Relaxed structures: P41212 SiO2(001) on I-42m NiSi3P4(102)

3 cells of SiO2(001) on 1 of NiSi3P4(102), with [100] along [010]; the film is strained by +4.1% and −1.8% in the plane and −1.0% along its normal. The learned potential PET-MAD placed the film on the substrate, for up to three pairs of terminations. DFT then relaxed up to 6 Å on each side of the interface, with the rest of the substrate held and the rest of the film rigid, and the same atoms of each slab alone.

The interface (13 Ni, 66 O, 52 P and 72 Si atoms), relaxed in r2SCAN+rVV10:
203
Lattice="5.1548 0 0 0 14.6 0 0 0 56" pbc="T T F"
P 1.194 1.849 6.71
P 1.347 5.435 7.293
P 1.139 9.335 7.382
P 1.273 12.862 7.463
Si 0.593 3.485 8.02
Ni 0.561 7.343 8.014
Si 0.567 0.312 8.098
Si 0.396 11.055 8.566
Ni 2.15 1.862 9.013
Si 2.522 5.512 9.133
Si 2.401 8.995 9.145
P 3.768 0.256 9.229
P 3.755 3.537 9.2
P 3.929 7.311 9.167
Si 2.579 12.913 9.259
P 3.577 10.94 9.474
Ni 0.059 11.024 10.939
P 1.27 1.906 11.032
Si 5.077 3.7 11.031
Si 5.069 0.112 11.074
P 1.344 5.462 11.137
Si 0.009 7.294 11.063
P 1.24 9.179 11.089
P 1.217 12.854 11.097
P 3.91 11.01 12.818
Si 2.577 1.87 12.895
P 3.823 3.772 12.88
Ni 2.577 5.52 12.895
P 3.823 7.268 12.909
Si 2.577 9.17 12.895
Si 2.577 12.82 12.895
P 3.91 0.03 12.971
P 1.332 5.53 14.643
Ni 0 0.04 14.72
P 1.245 1.788 14.734
Si 0 3.69 14.72
Si 0 7.34 14.72
Si 0 10.99 14.72
P 1.245 12.892 14.705
P 1.332 9.15 14.796
P 3.91 0.05 16.468
Si 2.577 1.86 16.545
Si 2.577 5.51 16.545
P 3.823 7.412 16.53
Ni 2.577 9.16 16.545
Si 2.577 12.81 16.545
P 3.91 3.67 16.621
P 3.823 10.908 16.559
P 1.332 9.17 18.293
Si 0 0.03 18.37
P 1.245 1.932 18.355
Ni 0 3.68 18.37
P 1.245 5.428 18.384
Si 0 7.33 18.37
Si 0 10.98 18.37
P 1.332 12.79 18.446
P 3.91 3.69 20.118
Si 2.577 1.85 20.195
Si 2.577 5.5 20.195
Si 2.577 9.15 20.195
P 3.823 11.052 20.18
Ni 2.577 12.8 20.195
P 3.823 14.548 20.209
P 3.91 7.31 20.271
P 1.332 12.81 21.943
Si 0 0.02 22.02
Si 0 3.67 22.02
P 1.245 5.572 22.005
Ni 0 7.32 22.02
P 1.245 9.068 22.035
Si 0 10.97 22.02
P 1.332 1.83 22.096
P 3.823 0.092 23.83
Ni 2.577 1.84 23.845
Si 2.577 5.49 23.845
P 3.91 7.33 23.768
Si 2.577 9.14 23.845
Si 2.577 12.79 23.845
P 3.823 3.588 23.86
P 3.91 10.95 23.921
P 1.336 1.825 25.595
P 1.217 9.241 25.611
Si 0.003 3.648 25.672
Si 0.017 7.305 25.683
Ni 5.149 11.004 25.656
P 1.272 12.728 25.715
Si 5.136 14.591 25.729
P 1.354 5.463 25.767
P 3.796 3.773 27.43
Si 2.633 9.128 27.362
P 3.897 10.987 27.423
Si 2.551 1.855 27.543
Ni 2.554 5.531 27.529
P 3.866 7.259 27.512
Si 2.443 12.746 27.672
P 3.858 14.566 27.691
Si 0.141 3.806 29.181
P 1.518 9.105 29.235
Ni 0.22 0.014 29.281
Si 0.05 10.788 29.287
P 1.322 1.899 29.38
P 1.359 5.63 29.383
Si 0.023 7.43 29.392
P 1.183 12.689 29.558
O 4.213 3.67 30.381
O 4.368 10.287 30.619
Si 4.391 8.755 31.254
Si 4.617 14.57 31.456
O 4.483 1.526 31.918
Si 4.145 3.102 31.881
O 3.218 13.84 31.903
O 3.01 8.489 32.032
O 2.626 3.413 32.282
O 0.416 8.644 32.362
O 0.592 13.844 32.364
O 0.062 3.869 32.825
Si 2.051 13.99 33.03
Si 1.844 8.924 33.057
Si 1.591 4.053 33.323
O 1.985 10.47 33.485
O 1.946 5.605 33.562
O 2.182 0.872 33.667
O 2.112 12.916 34.244
O 1.968 8.069 34.419
O 1.821 3.282 34.729
Si 1.8 11.419 34.788
Si 1.768 6.54 34.873
Si 1.764 1.691 34.989
O 0.221 1.363 35.34
O 0.257 6.328 35.393
O 0.311 11.221 35.403
O 2.878 11.067 35.949
O 2.845 6.191 36.021
O 2.805 1.328 36.158
Si 4.354 1.085 36.543
Si 4.354 5.952 36.543
Si 4.354 10.819 36.543
O 4.53 4.405 36.965
O 4.53 9.272 36.965
O 4.53 14.139 36.965
O 4.657 1.971 37.859
O 4.657 6.838 37.859
O 4.657 11.705 37.859
Si 4.834 3.518 38.279
Si 4.834 8.385 38.279
Si 4.834 13.252 38.279
O 1.202 3.758 38.762
O 1.202 8.624 38.762
O 1.202 13.491 38.762
O 3.777 3.867 39.451
O 3.777 8.734 39.451
O 3.777 13.601 39.451
Si 2.254 4.106 39.938
Si 2.254 8.973 39.938
Si 2.254 13.84 39.938
O 2.08 0.787 40.357
O 2.08 5.654 40.357
O 2.08 10.521 40.357
O 1.951 3.221 41.254
O 1.951 8.087 41.254
O 1.951 12.954 41.254
Si 1.777 1.673 41.673
Si 1.777 6.539 41.673
Si 1.777 11.406 41.673
O 0.254 1.435 42.157
O 0.254 6.301 42.157
O 0.254 11.168 42.157
O 2.833 1.325 42.846
O 2.833 6.192 42.846
O 2.833 11.059 42.846
Si 4.354 1.085 43.331
Si 4.354 5.952 43.331
Si 4.354 10.819 43.331
O 4.53 4.405 43.752
O 4.53 9.272 43.752
O 4.53 14.139 43.752
O 4.632 1.969 44.656
O 4.632 6.836 44.656
O 4.632 11.703 44.656
Si 4.764 3.521 45.082
Si 4.764 8.388 45.082
Si 4.764 13.254 45.082
O 1.086 3.775 45.667
O 1.086 8.642 45.667
O 1.086 13.509 45.667
O 3.663 3.875 46.201
O 3.663 8.742 46.201
O 3.663 13.608 46.201
Si 2.179 4.117 46.79
Si 2.179 8.983 46.79
Si 2.179 13.85 46.79
O 1.987 0.795 47.226
O 1.987 5.662 47.226
O 1.987 10.528 47.226
O 2.042 3.182 48.106
O 2.042 8.048 48.106
O 2.042 12.915 48.106
Si 2.677 1.728 48.351
Si 2.677 6.594 48.351
Si 2.677 11.461 48.351
O 3.785 1.31 49.285
O 3.785 6.177 49.285
O 3.785 11.043 49.285

The strained slab of P41212 SiO2(001) alone (66 O and 33 Si atoms), relaxed in r2SCAN+rVV10:
99
Lattice="5.1548 0 0 0 14.6 0 0 0 33.6" pbc="T T F"
O 4.751 3.728 7.2
O 4.565 11.058 8.518
Si 4.423 3.305 8.618
O 4.456 1.529 8.772
Si 4.496 9.612 8.955
Si 4.385 0.044 9.088
O 3.191 8.724 9.224
O 3.077 13.763 9.18
O 2.944 3.563 9.29
O 0.574 8.697 9.407
O 0.49 13.787 9.479
O 0.313 3.668 9.855
Si 1.943 8.956 10.224
Si 1.809 4.03 10.292
Si 1.888 13.957 10.277
O 1.975 5.604 10.684
O 2.026 10.486 10.732
O 2.076 0.851 10.812
O 2.002 8.039 11.534
O 1.962 12.939 11.505
O 2.019 3.289 11.76
Si 1.775 6.498 11.999
Si 1.772 11.412 12.018
Si 1.776 1.763 12.13
O 0.237 1.445 12.534
O 0.273 6.35 12.575
O 0.262 11.207 12.551
O 2.848 6.207 13.178
O 2.849 11.115 13.181
O 2.809 1.311 13.282
Si 4.349 1.11 13.717
Si 4.349 5.977 13.717
Si 4.349 10.844 13.717
O 4.525 4.431 14.139
O 4.525 9.297 14.139
O 4.525 14.164 14.139
O 4.652 1.996 15.033
O 4.652 6.863 15.033
O 4.652 11.73 15.033
Si 4.829 3.544 15.453
Si 4.829 8.41 15.453
Si 4.829 13.277 15.453
O 1.197 3.783 15.936
O 1.197 8.65 15.936
O 1.197 13.516 15.936
O 3.772 3.892 16.625
O 3.772 8.759 16.625
O 3.772 13.626 16.625
Si 2.249 4.131 17.112
Si 2.249 8.998 17.112
Si 2.249 13.865 17.112
O 2.075 0.813 17.531
O 2.075 5.679 17.531
O 2.075 10.546 17.531
O 1.946 3.246 18.428
O 1.946 8.113 18.428
O 1.946 12.979 18.428
Si 1.772 1.698 18.847
Si 1.772 6.565 18.847
Si 1.772 11.431 18.847
O 0.249 1.46 19.332
O 0.249 6.327 19.332
O 0.249 11.193 19.332
O 2.827 1.351 20.021
O 2.827 6.217 20.021
O 2.827 11.084 20.021
Si 4.349 1.11 20.505
Si 4.349 5.977 20.505
Si 4.349 10.844 20.505
O 4.525 4.431 20.927
O 4.525 9.297 20.927
O 4.525 14.164 20.927
O 4.627 1.995 21.831
O 4.627 6.861 21.831
O 4.627 11.728 21.831
Si 4.759 3.546 22.257
Si 4.759 8.413 22.257
Si 4.759 13.28 22.257
O 1.081 3.8 22.841
O 1.081 8.667 22.841
O 1.081 13.534 22.841
O 3.658 3.9 23.376
O 3.658 8.767 23.376
O 3.658 13.634 23.376
Si 2.174 4.142 23.965
Si 2.174 9.009 23.965
Si 2.174 13.875 23.965
O 1.982 0.82 24.401
O 1.982 5.687 24.401
O 1.982 10.553 24.401
O 2.037 3.207 25.281
O 2.037 8.073 25.281
O 2.037 12.94 25.281
Si 2.672 1.753 25.526
Si 2.672 6.619 25.526
Si 2.672 11.486 25.526
O 3.78 1.335 26.459
O 3.78 6.202 26.459
O 3.78 11.069 26.459

The interface (13 Ni, 66 O, 52 P and 72 Si atoms), relaxed in r2SCAN+rVV10:
203
Lattice="5.1548 0 0 0 14.6 0 0 0 56" pbc="T T F"
P 1.194 1.849 6.821
P 1.347 5.435 7.404
P 1.139 9.335 7.493
P 1.273 12.862 7.574
Si 0.593 3.485 8.131
Ni 0.561 7.343 8.125
Si 0.567 0.312 8.209
Si 0.396 11.055 8.677
Ni 2.15 1.862 9.124
Si 2.522 5.512 9.244
P 3.768 0.256 9.34
P 3.755 3.537 9.311
P 3.929 7.311 9.278
Si 2.401 8.995 9.256
Si 2.579 12.913 9.37
P 3.577 10.94 9.585
Ni 0.059 11.024 11.05
P 1.27 1.906 11.143
Si 5.077 3.7 11.142
Si 5.069 0.112 11.185
P 1.344 5.462 11.248
Si 0.009 7.294 11.174
P 1.24 9.179 11.2
P 1.217 12.854 11.209
P 3.91 11.01 12.929
Si 2.577 1.87 13.006
P 3.823 3.772 12.991
Ni 2.577 5.52 13.006
P 3.823 7.268 13.021
Si 2.577 9.17 13.006
Si 2.577 12.82 13.006
P 3.91 0.03 13.082
Ni 0 0.04 14.831
P 1.245 1.788 14.846
Si 0 3.69 14.831
P 1.332 5.53 14.754
Si 0 7.34 14.831
Si 0 10.99 14.831
P 1.245 12.892 14.816
P 1.332 9.15 14.907
P 3.91 0.05 16.579
P 3.823 7.412 16.641
Si 2.577 1.86 16.656
P 3.91 3.67 16.732
Si 2.577 5.51 16.656
Ni 2.577 9.16 16.656
P 3.823 10.908 16.671
Si 2.577 12.81 16.656
P 1.332 9.17 18.404
Si 0 0.03 18.481
P 1.245 1.932 18.466
Ni 0 3.68 18.481
P 1.245 5.428 18.496
Si 0 7.33 18.481
Si 0 10.98 18.481
P 1.332 12.79 18.557
P 3.91 3.69 20.229
Si 2.577 1.85 20.306
Si 2.577 5.5 20.306
Si 2.577 9.15 20.306
P 3.823 11.052 20.291
Ni 2.577 12.8 20.306
P 3.823 14.548 20.321
P 3.91 7.31 20.382
Si 0 0.02 22.131
Si 0 3.67 22.131
P 1.245 5.572 22.116
Ni 0 7.32 22.131
P 1.245 9.068 22.146
Si 0 10.97 22.131
P 1.332 12.81 22.054
P 1.332 1.83 22.207
P 3.823 0.092 23.941
P 3.91 7.33 23.879
Ni 2.577 1.84 23.956
P 3.823 3.588 23.971
Si 2.577 5.49 23.956
Si 2.577 9.14 23.956
P 3.91 10.95 24.032
Si 2.577 12.79 23.956
P 1.331 1.816 25.706
P 1.215 9.25 25.72
Si 0 3.641 25.782
Si 0.018 7.312 25.792
Ni 5.143 11.011 25.773
P 1.278 12.729 25.836
Si 5.132 14.585 25.842
P 1.344 5.462 25.873
P 3.766 3.765 27.52
Si 2.636 9.142 27.466
Ni 2.542 5.536 27.633
P 3.856 7.266 27.61
P 3.905 10.998 27.554
Si 2.542 1.835 27.655
Si 2.45 12.758 27.8
P 3.879 14.567 27.814
Si 0.093 3.784 29.261
P 1.528 9.101 29.34
P 1.305 5.625 29.442
Si 0.084 10.803 29.412
Ni 0.185 0.022 29.482
P 1.312 1.903 29.492
Si 0.005 7.45 29.489
P 1.196 12.71 29.706
O 4.177 3.582 30.478
O 4.422 10.306 30.754
Si 4.398 8.77 31.372
Si 4.675 14.577 31.724
Si 4.546 3.156 31.99
O 2.998 8.619 32.129
O 4.506 1.548 32.161
O 3.306 13.822 32.226
O 0.835 3.788 32.36
O 0.407 8.578 32.48
O 0.694 13.901 32.603
O 3.461 3.896 32.91
Si 1.834 8.392 33.209
Si 2.097 13.453 33.249
Si 1.994 3.55 33.453
O 2.064 11.88 33.643
O 1.976 1.988 33.81
O 2.011 6.883 33.755
O 1.932 9.418 34.453
O 2.181 14.199 34.697
O 1.779 4.444 34.771
Si 1.776 10.953 34.954
Si 1.779 1.098 35.131
Si 1.732 6.024 35.092
O 0.219 6.325 35.544
O 0.234 1.295 35.581
O 0.289 11.178 35.557
O 2.863 11.225 36.127
O 2.816 6.375 36.233
O 2.798 1.562 36.287
Si 4.338 1.758 36.721
Si 4.338 6.625 36.721
Si 4.338 11.491 36.721
O 4.513 3.304 37.143
O 4.513 8.171 37.143
O 4.513 13.038 37.143
O 4.64 0.872 38.037
O 4.64 5.738 38.037
O 4.64 10.605 38.037
Si 4.817 4.191 38.457
Si 4.817 9.058 38.457
Si 4.817 13.925 38.457
O 1.185 3.952 38.94
O 1.185 8.819 38.94
O 1.185 13.685 38.94
O 3.76 3.842 39.629
O 3.76 8.709 39.629
O 3.76 13.576 39.629
Si 2.238 3.603 40.116
Si 2.238 8.47 40.116
Si 2.238 13.337 40.116
O 2.063 2.055 40.535
O 2.063 6.922 40.535
O 2.063 11.789 40.535
O 1.935 4.489 41.432
O 1.935 9.356 41.432
O 1.935 14.222 41.432
Si 1.76 1.17 41.851
Si 1.76 6.037 41.851
Si 1.76 10.903 41.851
O 0.237 1.408 42.336
O 0.237 6.275 42.336
O 0.237 11.142 42.336
O 2.816 1.518 43.024
O 2.816 6.384 43.024
O 2.816 11.251 43.024
Si 4.338 1.758 43.509
Si 4.338 6.625 43.509
Si 4.338 11.491 43.509
O 4.513 3.304 43.931
O 4.513 8.171 43.931
O 4.513 13.038 43.931
O 4.638 0.876 44.833
O 4.638 5.743 44.833
O 4.638 10.61 44.833
Si 4.781 4.19 45.252
Si 4.781 9.056 45.252
Si 4.781 13.923 45.252
O 1.134 3.938 45.772
O 1.134 8.804 45.772
O 1.134 13.671 45.772
O 3.71 3.861 46.411
O 3.71 8.727 46.411
O 3.71 13.594 46.411
Si 2.211 3.612 46.937
Si 2.211 8.479 46.937
Si 2.211 13.346 46.937
O 2.094 2.059 47.37
O 2.094 6.926 47.37
O 2.094 11.793 47.37
O 1.859 4.532 48.224
O 1.859 9.398 48.224
O 1.859 14.265 48.224
Si 1.248 1.138 48.381
Si 1.248 6.005 48.381
Si 1.248 10.871 48.381
O 0.03 1.553 49.172
O 0.03 6.42 49.172
O 0.03 11.287 49.172

The strained slab of P41212 SiO2(001) alone (66 O and 33 Si atoms), relaxed in r2SCAN+rVV10:
99
Lattice="5.1548 0 0 0 14.6 0 0 0 33.6" pbc="T T F"
O 4.333 3.282 7.292
Si 4.643 3.278 8.776
O 4.62 11.108 9.184
O 4.669 1.594 9.35
O 0.925 3.801 9.387
O 2.968 8.88 9.385
Si 4.38 9.627 9.383
Si 4.515 0.089 9.5
O 3.154 13.912 9.568
O 0.357 8.554 9.741
O 0.593 13.742 9.697
O 3.574 3.892 9.885
Si 2.107 3.586 10.422
Si 1.819 8.434 10.438
Si 1.943 13.409 10.527
O 2.076 2.022 10.945
O 2.053 6.931 10.917
O 2.05 11.862 10.9
O 1.906 9.404 11.735
O 1.875 4.465 11.79
O 1.957 14.23 11.911
Si 1.755 6.003 12.216
Si 1.753 10.94 12.201
Si 1.759 1.208 12.276
O 0.209 1.393 12.715
O 0.259 6.319 12.744
O 0.244 11.18 12.723
O 2.829 6.375 13.376
O 2.828 11.25 13.364
O 2.792 1.547 13.463
Si 4.33 1.779 13.895
Si 4.33 6.646 13.895
Si 4.33 11.512 13.895
O 4.506 3.325 14.317
O 4.506 8.192 14.317
O 4.506 13.059 14.317
O 4.633 0.893 15.21
O 4.633 5.759 15.21
O 4.633 10.626 15.21
Si 4.81 4.212 15.631
Si 4.81 9.079 15.631
Si 4.81 13.945 15.631
O 1.178 3.973 16.113
O 1.178 8.84 16.113
O 1.178 13.706 16.113
O 3.753 3.863 16.803
O 3.753 8.73 16.803
O 3.753 13.597 16.803
Si 2.23 3.624 17.29
Si 2.23 8.491 17.29
Si 2.23 13.358 17.29
O 2.056 2.077 17.709
O 2.056 6.943 17.709
O 2.056 11.81 17.709
O 1.927 4.51 18.606
O 1.927 9.377 18.606
O 1.927 14.243 18.606
Si 1.753 1.191 19.024
Si 1.753 6.058 19.024
Si 1.753 10.925 19.024
O 0.23 1.429 19.509
O 0.23 6.296 19.509
O 0.23 11.163 19.509
O 2.808 1.538 20.198
O 2.808 6.405 20.198
O 2.808 11.272 20.198
Si 4.33 1.779 20.682
Si 4.33 6.646 20.682
Si 4.33 11.512 20.682
O 4.506 3.325 21.104
O 4.506 8.192 21.104
O 4.506 13.059 21.104
O 4.631 0.897 22.006
O 4.631 5.764 22.006
O 4.631 10.631 22.006
Si 4.774 4.211 22.425
Si 4.774 9.078 22.425
Si 4.774 13.944 22.425
O 1.127 3.959 22.945
O 1.127 8.825 22.945
O 1.127 13.692 22.945
O 3.703 3.882 23.585
O 3.703 8.748 23.585
O 3.703 13.615 23.585
Si 2.204 3.633 24.11
Si 2.204 8.5 24.11
Si 2.204 13.367 24.11
O 2.087 2.08 24.544
O 2.087 6.947 24.544
O 2.087 11.814 24.544
O 1.852 4.553 25.398
O 1.852 9.419 25.398
O 1.852 14.286 25.398
Si 1.241 1.159 25.554
Si 1.241 6.026 25.554
Si 1.241 10.892 25.554
O 0.023 1.574 26.346
O 0.023 6.441 26.346
O 0.023 11.308 26.346
